Relaxed surfaces of Sc4AsTe3 (Cmmm)

Miller indices refer to the conventional cell with roughly a = 8.3 Å, b = 11.6 Å, c = 4.1 Å. A slab's termination, or an adsorbate's site, needn't be the most stable one. Unless it was free, the lattice is the bulk crystal's, which may come from another functional.

A (201) slab with N added as an adsorbate (As3NSc12Te9), relaxed in RPBE with the first 15 atoms held:
25
Lattice="8.2971 0 0 -0.026 8.297 0 0 0 21.1378" pbc="T T F"
Te 5.161 1.027 6.121
Te 1.01 5.164 6.121
Te 1.021 1.024 6.239
As 5.15 5.166 6.354
Sc 7.067 3.25 6.555
Sc 3.228 7.077 6.555
Sc 7.06 7.082 6.555
Sc 3.211 3.221 6.72
Sc 5.03 5.046 9.238
Sc 5.038 1.225 9.319
As 3.124 3.134 9.319
Te 7.272 3.134 9.319
Sc 1.209 5.042 9.319
Te 3.111 7.282 9.319
Te 7.259 7.282 9.319
Sc 1.224 1.221 9.327
Sc 3.212 3.15 11.896
As 1.016 1.505 12.144
Sc 7.132 3.176 12.068
Sc 2.68 7.594 12.233
Sc 7.657 7.56 12.226
Te 1.049 5.074 12.383
Te 5.167 5.355 12.397
Te 5.185 1.035 12.536
N 1.012 8.112 13.171

A (201) slab with N added as an adsorbate (As3NSc12Te9), relaxed in RPBE with the first 15 atoms held:
25
Lattice="8.2971 0 0 -0.026 8.297 0 0 0 21.1378" pbc="T T F"
Te 5.161 1.027 6.121
Te 1.01 5.164 6.121
Te 1.021 1.024 6.239
As 5.15 5.166 6.354
Sc 7.067 3.25 6.555
Sc 3.228 7.077 6.555
Sc 7.06 7.082 6.555
Sc 3.211 3.221 6.72
Sc 5.03 5.046 9.238
Sc 5.038 1.225 9.319
As 3.124 3.134 9.319
Te 7.272 3.134 9.319
Sc 1.209 5.042 9.319
Te 3.111 7.282 9.319
Te 7.259 7.282 9.319
Sc 1.213 1.195 9.294
Sc 3.062 3.047 11.906
As 0.971 1.244 12.037
Sc 7.249 3.074 12.115
Te 1.091 5.154 12.291
Te 5.191 5.148 12.351
Te 5.08 1.051 12.457
Sc 7.309 7.459 12.702
Sc 1.798 7.671 13.764
N 0.049 7.512 14.297
